Relaxed structures: amorphous SiO2/HfO2 with an oxide layer of 75% Nb and 25% Ra

Each slab has the added oxide between SiO2 below and HfO2 above. Learned potentials melted, quenched and relaxed it. DFT then relaxed only its middle, for up to 12 steps.

A slab (Hf24Nb6O113Ra2Si24), relaxed in r2SCAN:
169
Lattice="10.5 0 0 0 10.5 0 0 0 30" pbc="T T F"
O 9.98 6.447 5.238
O 8.835 9.25 5.259
O 1.002 4.284 5.584
O 8.344 1.584 5.665
Si 9.176 7.733 5.877
O 4.013 0.08 6.04
O 3.7 4.014 6.002
O 8.813 4.104 5.98
O 5.351 8.254 6.032
O 2.123 1.965 6.105
Si 10.143 5.045 6.079
O 7.734 7.048 6.069
Si 8.335 0.041 6.188
O 6.27 3.27 6.25
Si 2.203 3.553 6.41
Si 7.845 2.907 6.501
O 1.362 9.98 6.464
O 6.756 10.362 6.527
O 5.545 5.747 6.62
Si 2.582 0.539 6.692
Si 6.294 7.138 6.75
Si 5.262 9.753 6.656
Si 5.084 4.227 6.818
O 10.095 8.07 7.173
O 9.394 0.018 7.443
Si 0.196 9.522 7.529
O 10.331 5.324 7.681
O 1.98 3.914 7.998
O 7.871 2.614 8.116
O 4.989 9.603 8.243
O 2.798 0.661 8.291
O 6.611 7.559 8.297
O 4.756 4.007 8.388
Si 0.583 4.335 8.728
O 10.26 2.956 8.9
O 0.914 9.46 8.977
Si 6.207 8.907 9.13
Si 8.735 2.849 9.429
O 7.307 10.05 9.481
Si 2.164 10.357 9.619
Si 4.548 4.419 9.901
O 5.208 5.882 9.921
O 0.461 5.088 10.148
O 8.17 4.181 10.183
O 8.605 1.595 10.399
O 1.752 1.079 10.604
O 3.092 4.649 10.552
O 5.982 8.317 10.605
O 3.056 9.334 10.591
Si 7.628 0.395 10.829
O 5.17 3.247 10.795
Si 5.65 6.836 11.131
O 1.953 7.038 11.12
O 6.281 1.006 11.498
Nb 1.63 5.17 11.593
Si 7.778 4.629 11.69
Si 3.017 8.106 11.709
O 6.89 6.005 11.764
Si 5.81 2.456 12.043
O 4.365 7.201 12.041
O 8.421 10.083 11.986
Si 1.447 1.694 12.08
O 1.485 3.316 12.135
O 10.433 1.28 12.457
O 7.062 3.396 12.473
O 9.154 4.928 12.495
O 0.27 9.201 12.809
Si 9.719 10.398 12.892
O 2.479 1.079 13.161
O 2.574 8.43 13.247
O 4.795 2.287 13.273
O 1.438 5.95 13.402
O 9.538 7.208 13.68
Si 9.032 5.712 13.917
Nb 0.882 7.744 13.918
Si 3.8 1.275 14.082
O 4.567 10.333 14.275
O 7.473 5.693 14.392
O 9.368 0.108 14.481
O 9.935 4.939 15.012
O 3.435 1.841 15.541
O 0.387 2.517 15.548
O 5.719 7.781 15.651
O 0.729 7.882 15.791
Nb 5.335 9.681 15.899
O 6.564 0.591 15.972
Nb 10.253 0.807 16.014
Nb 6.808 6.268 16.066
O 1.353 0.156 16.507
Nb 9.764 3.811 16.517
O 8.527 7.083 16.467
O 5.491 5.011 16.569
O 7.966 4.376 16.732
O 3.871 9.944 16.93
O 9.041 1.964 17.115
Ra 2.858 5.63 17.089
O 9.247 9.977 17.212
Hf 2.958 1.229 17.41
Hf 9.841 8.098 17.418
O 0.318 4.627 17.718
Hf 7.495 0.568 17.76
O 6.296 9.402 17.808
O 3.592 3.12 17.957
O 6.834 6.309 18.174
Hf 6.63 4.263 18.266
O 6.635 2.233 18.585
O 1.381 1.593 18.771
O 0.726 7.611 18.802
O 4.295 7.093 19.047
O 8.321 8.244 19.142
O 4.134 0.914 19.208
Hf 6.155 7.882 19.176
O 8.165 4.034 19.617
O 8.115 0.508 19.759
Hf 3.971 2.994 19.871
O 5.383 4.438 19.914
O 2.83 4.604 20.204
Ra 0.09 4.902 20.436
Hf 7.741 2.338 20.493
O 10.3 9.963 20.541
Hf 1.005 1.08 20.561
Hf 1.089 8.357 20.62
O 6.099 9.512 20.58
Hf 4.23 6.027 20.706
O 2.435 9.918 20.715
Hf 8.413 9.231 20.783
Hf 4.454 0.065 20.944
O 6.02 6.994 21.114
O 5.844 1.835 21.197
O 2.767 1.936 21.242
O 9.749 2.133 21.152
O 2.568 7.136 21.253
O 9.745 7.555 21.261
O 0.877 3.453 22.826
O 4.375 3.452 22.83
O 7.88 3.457 22.832
O 0.881 8.703 22.839
O 4.39 8.706 22.837
O 7.886 8.707 22.842
O 0.882 0.929 23.021
O 4.381 0.93 23.027
O 7.882 0.933 23.033
O 0.882 6.182 23.025
O 4.381 6.183 23.024
O 7.881 6.183 23.032
Hf 2.631 2.047 23.311
Hf 6.13 2.048 23.318
Hf 9.633 2.048 23.314
Hf 2.632 7.298 23.319
Hf 6.133 7.299 23.324
Hf 9.633 7.302 23.324
Hf 0.879 4.712 24.409
Hf 4.378 4.712 24.411
Hf 7.88 4.713 24.416
Hf 0.884 9.966 24.417
Hf 4.383 9.964 24.419
Hf 7.883 9.965 24.423
O 2.63 0.616 24.842
O 6.13 0.615 24.847
O 9.636 0.616 24.844
O 2.628 3.423 24.78
O 6.129 3.422 24.785
O 9.63 3.424 24.783
O 2.63 5.862 24.84
O 6.127 5.862 24.847
O 9.632 5.863 24.844
O 2.635 8.674 24.788
O 6.133 8.675 24.793
O 9.633 8.675 24.796

A slab (Hf24Nb6O113Ra2Si24), relaxed in r2SCAN:
169
Lattice="10.5 0 0 0 10.5 0 0 0 30" pbc="T T F"
O 6.786 10.088 5.3
O 1.712 0.873 5.428
O 9.535 0.22 5.505
O 4.285 0.281 5.493
O 4.627 8.132 5.559
O 4.343 5.45 5.807
O 7.779 2.079 5.859
O 3.583 2.873 5.852
O 2.183 6.984 5.874
Si 5.308 9.598 5.91
Si 8.001 0.454 6.038
Si 3.167 1.306 6.061
Si 0.483 0.132 6.24
O 9.868 6.897 6.184
Si 3.774 6.914 6.271
O 8.024 4.979 6.451
O 0.832 9.074 6.513
Si 4.42 4.039 6.634
Si 0.841 7.464 6.662
Si 7.532 3.424 6.783
O 5.934 3.531 6.841
Si 8.569 6.41 7.073
O 7.524 7.674 7.315
O 5.565 9.463 7.507
O 7.997 10.326 7.567
O 0.487 0.898 7.686
O 3.092 1.121 7.666
O 3.866 6.94 7.915
O 8.294 2.97 8.134
O 3.903 4.361 8.149
Si 7.041 9.083 8.069
O 1.005 6.893 8.186
Si 1.804 0.98 8.631
O 9.058 6.115 8.584
Si 3.947 5.738 9.022
Si 10.324 6.802 9.293
O 2.134 10.061 9.39
O 6.992 8.901 9.65
Si 8.297 2.657 9.743
O 1.373 1.951 9.848
O 5.373 5.959 9.822
O 9.861 8.242 9.89
O 9.405 1.565 10.136
O 4.376 9.064 10.118
O 6.87 2.056 10.231
O 2.88 5.661 10.219
O 0.296 5.873 10.499
Si 3.205 10.05 10.602
O 8.684 3.892 10.743
O 3.71 1.087 10.833
Si 5.851 9.05 10.785
Si 0.278 1.387 10.948
O 0.305 10.257 11.297
Si 5.719 6.257 11.39
Si 9.94 8.875 11.388
O 5.985 10.394 11.608
Si 6.597 1.379 11.702
O 3.185 3.505 11.731
Si 3.1 5.092 11.734
O 7.186 5.706 11.713
O 5.852 7.811 11.799
Si 3.844 2.093 12.109
Si 8.373 4.7 12.098
Si 0.436 6.206 12.067
O 2.627 9.595 12.067
O 8.588 9.177 12.159
O 4.517 5.642 12.301
O 0.336 7.806 12.28
O 0.749 1.846 12.414
O 5.431 2.278 12.418
O 7.914 1.194 12.561
O 1.838 5.614 12.607
O 9.675 5.452 12.748
Nb 1.659 0.18 13.31
O 3.1 1.465 13.405
O 7.805 3.889 13.395
Nb 8.434 10.261 13.881
O 10.334 10.389 14.068
O 6.394 10.091 14.74
O 8.288 8.566 14.823
O 2.312 9.986 14.911
O 8.202 1.266 15.039
Nb 7.143 4.554 15.049
O 6.432 6.302 14.997
O 6.023 3.165 15.591
Nb 6.401 8.204 15.629
Nb 6.29 1.223 15.9
O 4.667 8.569 16.107
O 8.521 4.629 16.174
O 4.652 0.679 16.515
Ra 9.907 7.269 16.741
Ra 9.971 2.115 16.763
Nb 3.07 9.86 16.755
O 1.998 0.825 17.248
O 7.219 8.075 17.231
O 2.051 8.35 17.228
O 7.293 1.097 17.386
O 0.831 6.284 18.942
O 3.459 9.827 18.876
O 0.846 2.903 18.979
O 8.634 6.335 19.042
O 6.144 2.882 19.149
O 8.644 2.872 19.08
O 6.135 6.275 19.118
O 8.656 9.803 19.13
O 3.319 2.904 19.171
O 3.318 6.27 19.168
O 0.931 9.827 19.203
O 6.141 9.835 19.166
Hf 2.039 1.131 19.363
Hf 2.045 8.036 19.354
Hf 7.249 8.095 19.425
Hf 7.257 1.064 19.477
Hf 2.072 4.593 19.529
Hf 7.254 4.584 19.526
Hf 4.707 2.833 20.634
Hf 9.953 2.849 20.62
Hf 4.711 6.335 20.629
Hf 9.938 6.337 20.603
Hf 4.687 9.83 20.601
Hf 9.979 9.825 20.63
O 0.569 1.153 20.809
O 0.574 8.009 20.815
O 5.798 1.089 20.91
O 0.588 4.599 20.894
O 5.808 8.07 20.881
O 3.287 1.014 21.014
O 5.827 4.588 20.961
O 3.29 8.152 21.013
O 8.56 1.108 21.075
O 3.301 4.587 21.126
O 8.542 4.599 21.08
O 8.541 8.044 21.064
O 4.441 2.838 22.756
O 9.692 2.834 22.753
O 4.441 6.337 22.755
O 9.69 6.333 22.753
O 4.441 9.835 22.755
O 9.69 9.832 22.754
O 7.162 6.333 22.948
O 7.161 9.834 22.949
O 1.912 2.834 22.952
O 7.163 2.833 22.95
O 1.913 6.335 22.95
O 1.913 9.836 22.951
Hf 3.025 1.085 23.239
Hf 8.275 1.083 23.235
Hf 3.026 4.587 23.239
Hf 8.276 4.583 23.235
Hf 3.027 8.086 23.238
Hf 8.275 8.084 23.236
Hf 0.438 2.833 24.339
Hf 5.69 2.834 24.341
Hf 0.438 6.333 24.339
Hf 5.689 6.333 24.339
Hf 0.439 9.832 24.34
Hf 5.689 9.833 24.34
O 4.391 1.087 24.713
O 9.641 1.086 24.711
O 4.391 4.59 24.715
O 9.641 4.585 24.712
O 4.392 8.086 24.714
O 9.641 8.084 24.711
O 1.583 1.083 24.763
O 6.834 1.083 24.762
O 1.582 4.584 24.761
O 6.834 4.582 24.761
O 1.583 8.084 24.763
O 6.835 8.083 24.759

A slab (Hf24Nb6O113Ra2Si24), relaxed in r2SCAN:
169
Lattice="10.5 0 0 0 10.5 0 0 0 30" pbc="T T F"
O 10.209 9.089 5.333
O 7.659 10.104 5.323
O 9.969 1.146 5.42
O 5.818 1.536 5.438
O 5.078 9.391 5.398
O 4.571 6.675 5.514
O 2.568 8.235 5.533
O 1.618 2.688 5.684
Si 6.171 0 5.899
O 4.926 4.071 5.885
O 2.42 5.132 5.925
Si 9.177 10.267 5.854
Si 4.148 8.184 5.987
Si 1.2 8.951 6.047
O 7.561 3.459 6.073
O 1.77 10.483 6.059
Si 0.911 1.338 6.189
Si 6.017 2.934 6.277
Si 4.015 5.354 6.302
Si 1.333 4.062 6.518
O 10.188 4.301 6.525
Si 8.727 3.839 7.162
O 0.701 8.116 7.351
O 6.209 0.022 7.529
O 9.097 10.41 7.494
O 4.386 8.223 7.61
O 0.667 1.459 7.789
O 5.759 2.565 7.848
O 4.184 5.686 7.911
O 1.819 3.884 8.04
O 8.077 5.046 8.023
O 8.884 2.545 8.135
Si 9.695 1.157 8.379
Si 5.887 1.155 8.639
Si 4.749 7.035 8.671
O 1.746 6.371 8.916
O 6.361 6.863 8.88
Si 0.97 7.788 8.886
Si 1.644 4.816 9.346
Si 7.225 5.549 9.338
O 2.063 8.911 9.365
O 4.561 0.761 9.483
O 7.042 1.243 9.78
O 9.818 0.673 9.917
O 10.243 7.872 9.905
O 0.188 4.777 10.041
O 6.132 4.604 10.119
O 4.097 7.408 10.116
O 2.775 4.301 10.352
O 8.339 5.787 10.476
Si 2.949 8.433 10.641
Si 4.218 0.619 11.066
Si 9.678 5.301 11.211
Si 6.979 1.389 11.393
O 3.552 9.708 11.397
Si 9.777 0.425 11.52
O 3.263 1.843 11.451
Si 0.211 7.961 11.484
O 1.831 7.769 11.631
Si 3.068 3.439 11.684
Si 6.026 4.269 11.728
O 5.635 0.598 11.932
O 6.88 2.893 11.901
O 8.232 0.595 12.031
O 10.241 9.429 11.984
O 10.098 6.609 12.127
O 0.184 1.548 12.222
O 4.489 4.001 12.199
O 9.65 4.012 12.172
O 1.78 3.598 12.655
O 6.653 5.383 12.672
O 6.597 8.27 12.835
Si 0.257 3.041 12.874
Nb 6.748 6.688 14.107
Nb 6.287 9.689 14.09
O 10.348 3.014 14.409
O 4.628 9.552 14.599
O 5.21 6.474 14.883
O 6.838 0.878 15.049
O 8.023 5.809 15.237
O 7.054 8.479 15.306
O 1.756 1.438 15.61
Nb 0.069 2.477 16.21
O 9.505 1.114 16.498
O 4.535 1.201 16.724
Nb 6.431 1.282 16.863
O 9.544 3.822 16.969
Ra 4.75 8.078 17.019
Nb 8.502 5.451 17.12
Ra 9.404 9.064 17.061
Nb 2.683 1.21 17.195
O 9.882 6.518 17.278
O 6.926 2.921 17.525
O 1.551 2.802 17.635
O 1.992 10.053 17.618
O 7.038 6.577 17.701
O 6.884 10.186 17.676
O 3.023 1.383 19.229
O 8.286 4.862 19.207
O 5.711 1.358 19.424
O 2.967 4.906 19.437
O 2.994 8.188 19.404
O 8.217 1.3 19.496
O 0.501 4.871 19.547
O 0.471 8.338 19.484
O 5.707 8.339 19.531
O 8.23 8.42 19.464
O 0.527 1.255 19.588
O 5.779 4.84 19.588
Hf 7.01 3.09 19.698
Hf 1.708 3.152 19.752
Hf 6.996 6.606 19.768
Hf 1.737 10.02 19.775
Hf 1.777 6.556 19.922
Hf 7.035 10.11 19.858
Hf 9.598 1.338 21.005
Hf 4.38 1.361 20.957
Hf 4.354 4.819 20.999
Hf 9.594 4.838 20.979
Hf 4.341 8.309 21.02
Hf 9.596 8.351 21.021
O 3.227 10.108 21.125
O 3.202 3.051 21.16
O 8.452 3.152 21.154
O 8.47 6.556 21.18
O 8.474 10.088 21.324
O 5.737 3.033 21.422
O 0.473 3.095 21.434
O 3.185 6.568 21.352
O 0.483 6.611 21.481
O 5.706 6.609 21.451
O 0.499 10.019 21.463
O 5.722 10.116 21.453
O 4.575 1.332 23.131
O 9.825 1.33 23.127
O 4.578 4.831 23.13
O 9.83 4.833 23.13
O 4.578 8.334 23.131
O 9.827 8.335 23.13
O 1.853 1.332 23.329
O 7.104 1.331 23.326
O 1.857 4.83 23.328
O 7.106 4.832 23.325
O 1.856 8.332 23.328
O 7.105 8.332 23.334
Hf 0.743 3.081 23.614
Hf 5.992 3.081 23.613
Hf 0.744 6.581 23.613
Hf 5.994 6.581 23.615
Hf 0.742 10.081 23.613
Hf 5.993 10.081 23.616
Hf 3.328 1.331 24.718
Hf 8.579 1.33 24.714
Hf 3.33 4.83 24.717
Hf 8.579 4.83 24.715
Hf 3.33 8.332 24.716
Hf 8.582 8.33 24.718
O 2.183 3.082 25.142
O 4.625 3.08 25.087
O 7.434 3.081 25.137
O 9.875 3.081 25.084
O 2.186 6.582 25.139
O 4.627 6.58 25.088
O 7.435 6.579 25.141
O 9.877 6.583 25.086
O 2.184 10.082 25.14
O 4.626 10.083 25.089
O 7.436 10.083 25.142
O 9.878 10.082 25.087

A slab (Hf24Nb6O113Ra2Si24), relaxed in r2SCAN:
169
Lattice="10.5 0 0 0 10.5 0 0 0 30" pbc="T T F"
O 7.376 3.233 5.036
O 6.539 0.26 5.444
Si 7.037 1.801 5.821
O 9.09 5.178 5.936
O 6.461 5.6 5.99
Si 7.638 4.477 6.077
O 8.537 1.467 6.349
O 4.227 7.091 6.45
O 10.352 9.984 6.406
O 6.605 8.215 6.509
O 0.634 2.072 6.629
O 5.668 2.308 6.561
O 10.481 7.232 6.664
Si 6.073 9.755 6.661
Si 5.798 6.813 6.819
O 4.453 9.65 6.798
Si 9.944 0.983 6.935
O 2.06 8.692 6.931
O 3.15 3.108 7.026
O 0.946 4.693 7.038
Si 10.15 5.696 7.061
Si 0.469 8.68 7.181
Si 3.575 8.362 7.268
Si 1.544 3.213 7.367
O 7.687 3.846 7.575
Si 4.573 2.698 7.687
O 6.627 10.364 8.076
O 5.784 6.479 8.426
O 9.738 0.863 8.536
O 4.537 1.378 8.643
O 5.279 3.87 8.601
O 9.519 5.755 8.555
O 0.088 8.867 8.763
O 3.736 7.984 8.857
O 1.504 2.949 8.955
Si 6.876 3.673 8.959
Si 5.978 0.838 9.208
O 6.985 2.118 9.415
Si 10.492 10.319 9.531
Si 4.838 7.057 9.649
O 1.419 0.507 9.94
O 7.432 4.716 10.014
Si 8.821 5.567 9.982
Si 1.726 2.067 10.299
O 5.884 0.146 10.65
O 8.424 6.98 10.626
O 5.884 7.846 10.597
O 4.025 6.044 10.656
O 9.867 4.716 10.786
O 3.218 2.214 10.931
O 9.68 10.142 10.88
O 0.758 2.651 11.46
Si 7.202 7.578 11.501
O 1.726 5.156 11.649
Si 0.412 4.196 11.857
Si 3.247 5.536 11.999
Si 6.255 0.784 12.101
O 7.792 8.927 12.123
O 5.53 2.229 12.216
Si 8.841 10.137 12.233
O 7.862 0.937 12.336
Si 3.958 2.578 12.319
O 3.882 4.169 12.646
O 6.778 6.638 12.749
O 3.309 6.586 13.236
O 5.617 10.325 13.231
O 10.236 4.298 13.285
O 9.85 9.995 13.498
O 3.285 1.804 13.572
O 0.16 7.34 14.315
O 2.422 8.739 14.447
Si 3.453 7.522 14.563
O 4.992 8.015 14.644
Nb 6.676 6.47 14.654
Nb 0.536 9.09 14.714
O 5.32 5.202 14.791
O 7.45 8.485 14.799
Hf 10.365 5.35 14.943
O 8.207 5.504 14.871
O 1.727 4.764 15.025
Nb 6.134 9.704 14.963
Si 2.94 1.24 15.054
O 1.485 0.574 15.19
O 7.006 0.904 15.456
Hf 3.545 4.594 15.538
O 4.142 0.262 15.624
O 3.26 6.639 15.956
O 3.099 2.58 16.055
O 9.629 3.975 16.398
O 10.381 9.099 16.438
O 6.88 3.816 16.728
O 6.834 6.617 16.716
O 9.884 6.425 16.757
O 5.889 9.353 16.888
Nb 6.645 2.017 16.96
Nb 8.374 5.136 17.228
Ra 10.385 1.42 17.323
O 3.684 4.688 17.576
O 3.019 8.636 17.559
Hf 4.077 10.232 17.654
O 5.002 1.849 17.93
O 7.803 1.579 18.216
Hf 3.197 6.806 18.16
Hf 10.123 7.928 18.177
Hf 6.692 7.983 18.237
Nb 3.129 2.869 18.297
O 2.563 0.94 18.401
O 1.419 3.552 18.549
O 8.354 6.696 18.601
O 8.436 9.168 18.685
O 1.243 6.622 18.861
O 5.009 7.097 18.936
O 8.466 4.335 18.957
O 0.766 9.378 19.007
O 5.24 9.702 19.198
O 3.426 2.948 20.087
Hf 1.467 0.021 20.398
O 0.738 1.817 20.389
O 3.034 7.726 20.383
Hf 8.379 5.761 20.457
O 6.946 7.678 20.472
Ra 6.189 2.342 20.635
Hf 1.362 3.645 20.632
O 9.805 7.479 20.579
Hf 4.868 8.567 20.724
Hf 8.421 9.162 20.734
Hf 1.345 6.859 20.904
O 10.335 4.989 21.117
O 2.581 5.221 21.093
O 6.825 4.925 21.228
O 3.304 10.149 21.206
O 10.14 10.117 21.27
O 6.743 10.158 21.258
O 1.43 3.531 22.846
O 4.924 3.531 22.845
O 8.427 3.536 22.84
O 1.425 8.782 22.843
O 4.933 8.783 22.841
O 8.424 8.784 22.843
O 1.426 0.807 23.043
O 4.93 0.807 23.036
O 8.428 0.812 23.027
O 1.43 6.056 23.038
O 4.927 6.059 23.034
O 8.427 6.059 23.036
Hf 3.178 4.942 23.33
Hf 6.676 4.943 23.325
Hf 10.177 4.945 23.326
Hf 3.177 10.194 23.326
Hf 6.679 10.191 23.325
Hf 10.175 10.194 23.326
Hf 1.427 2.28 24.43
Hf 4.929 2.276 24.427
Hf 8.427 2.278 24.422
Hf 1.427 7.528 24.426
Hf 4.929 7.528 24.425
Hf 8.426 7.528 24.427
O 3.177 3.57 24.804
O 6.676 3.569 24.796
O 10.176 3.572 24.797
O 3.178 8.821 24.795
O 6.677 8.82 24.801
O 10.172 8.821 24.798
O 3.179 1.129 24.853
O 6.682 1.127 24.85
O 10.172 1.13 24.853
O 3.179 6.38 24.854
O 6.676 6.378 24.853
O 10.177 6.38 24.852

A slab (Hf24Nb6O113Ra2Si24), relaxed in r2SCAN:
169
Lattice="10.5 0 0 0 10.5 0 0 0 30" pbc="T T F"
O 6.931 1.698 5.276
O 6.355 4.455 5.505
O 7.755 9.486 5.5
O 8.863 3.273 5.625
O 6.727 7.056 5.775
Si 7.271 3.165 5.92
O 9.401 7.14 5.863
Si 6.895 0.259 6.077
O 0.881 2.665 6.113
O 5.298 10.439 6.079
O 4.234 6.1 6.19
Si 8.002 7.991 6.162
Si 5.842 5.8 6.321
O 1.516 6.285 6.328
O 3.029 1.208 6.697
O 3.01 3.944 6.72
Si 10.006 3.238 6.762
Si 2.876 5.554 6.913
Si 10.464 6.344 6.869
Si 2.219 2.569 7.032
O 10.113 4.796 7.208
Si 4.367 0.51 7.283
O 7.133 3.147 7.532
O 7.339 0.576 7.636
O 8.03 8.326 7.746
O 6.109 5.636 7.908
O 9.803 2.257 8.08
O 5.075 1.674 8.185
O 4.183 9.731 8.245
O 10.271 7.116 8.293
Si 6.678 1.872 8.403
O 2.779 5.827 8.513
O 1.797 2.549 8.611
Si 8.895 7.682 8.951
Si 0.347 2.369 9.311
Si 6.463 6.336 9.309
O 5.843 7.843 9.286
O 8.08 6.402 9.467
Si 4.641 8.886 9.542
O 6.938 1.653 9.979
Si 2.708 6.473 10.017
O 3.397 7.958 10.033
O 0.218 1.053 10.24
O 9.076 8.687 10.201
O 0.016 3.641 10.251
O 6.06 5.481 10.581
O 1.199 6.699 10.605
O 5.163 10.056 10.555
Si 6.294 0.6 11.058
O 3.333 5.455 11.147
Si 9.974 3.838 11.766
O 8.451 4.364 11.776
O 7.454 10.247 11.774
Si 0.252 0.995 11.857
Si 0.674 6.518 12.128
Nb 8.683 8.81 12.07
O 5.669 1.557 12.2
O 7.226 7.462 12.166
O 1.805 1.123 12.303
Nb 7.085 5.597 12.309
O 9.767 7.237 12.399
O 10.092 10.142 12.417
O 10.042 2.353 12.486
O 0.432 4.943 12.473
Si 4.009 5.595 12.624
O 5.416 4.858 12.807
O 4.199 7.213 12.847
O 1.639 7.246 13.198
O 2.948 9.561 13.338
Si 3.014 7.982 13.636
Si 2.467 0.566 13.654
Si 5.42 1.569 13.767
O 3.175 4.986 13.864
O 3.825 1.403 14.029
O 7.505 5.347 14.19
O 8.347 8.858 14.246
O 5.904 2.916 14.49
O 6.156 0.372 14.638
O 1.346 3.465 14.691
O 1.487 0.779 14.934
O 9.157 3.491 15.148
Si 2.451 4.538 15.237
O 3.27 7.82 15.198
O 9.226 0.805 15.363
Nb 0.149 2.24 15.443
Nb 7.805 10.163 15.389
Nb 7.316 3.764 15.49
O 1.675 5.795 15.925
Ra 9.421 6.594 15.958
O 3.376 3.767 16.353
Ra 4.082 1.044 16.762
O 7.244 2.429 16.835
O 7.147 4.943 16.946
Nb 2.651 7.335 16.931
O 7.628 9.383 17.048
O 0.428 2.621 17.147
O 0.79 8.113 17.123
O 3.519 9.027 17.401
O 3.9 6.086 17.526
Hf 3.655 4.188 18.366
Hf 7.441 3.657 18.573
O 9.303 4.88 18.634
O 1.792 4.983 18.741
O 5.41 3.005 18.8
O 9.008 7.607 18.804
O 5.536 10.456 18.801
O 9.024 2.415 18.934
O 2.398 2.532 18.876
Hf 0.403 8.719 18.994
Hf 0.331 3.59 19.113
O 2.276 7.581 19.05
O 5.676 7.873 19.067
Hf 7.391 9.063 19.158
O 9.426 10.088 19.347
Hf 3.928 9.044 19.371
O 1.81 10.143 19.401
O 7.154 5.224 19.996
O 3.979 5.256 20.151
Hf 9.055 6.217 20.273
Hf 5.571 1.349 20.355
Hf 2.066 6.157 20.445
Hf 8.926 1.171 20.464
Hf 2.327 1.287 20.455
Hf 5.616 6.449 20.473
O 7.257 10.483 20.588
O 3.951 0.034 20.722
O 0.284 5.02 20.707
O 0.389 2.181 20.769
O 7.307 2.501 20.823
O 0.351 7.619 20.771
O 7.45 7.67 20.891
O 3.924 2.491 20.987
O 3.884 7.689 20.968
O 5.629 1.274 22.55
O 9.124 1.268 22.547
O 2.12 6.522 22.548
O 5.627 6.525 22.545
O 9.13 6.518 22.546
O 2.126 1.274 22.55
O 2.127 3.799 22.739
O 5.626 3.8 22.736
O 9.126 3.794 22.742
O 2.127 9.049 22.739
O 9.128 9.045 22.739
O 5.626 9.051 22.737
Hf 0.377 2.68 23.031
Hf 3.876 2.683 23.031
Hf 7.375 2.681 23.032
Hf 0.376 7.929 23.032
Hf 3.875 7.934 23.029
Hf 7.375 7.932 23.027
Hf 2.127 0.016 24.132
Hf 5.627 0.017 24.13
Hf 9.126 0.014 24.13
Hf 2.126 5.266 24.13
Hf 5.626 5.267 24.127
Hf 9.126 5.266 24.131
O 0.374 1.306 24.502
O 3.877 1.308 24.502
O 7.377 1.308 24.506
O 0.373 6.556 24.507
O 3.874 6.558 24.498
O 7.376 6.559 24.498
O 0.378 4.115 24.557
O 3.877 4.117 24.556
O 7.373 4.118 24.557
O 0.377 9.365 24.558
O 3.877 9.366 24.558
O 7.375 9.366 24.554
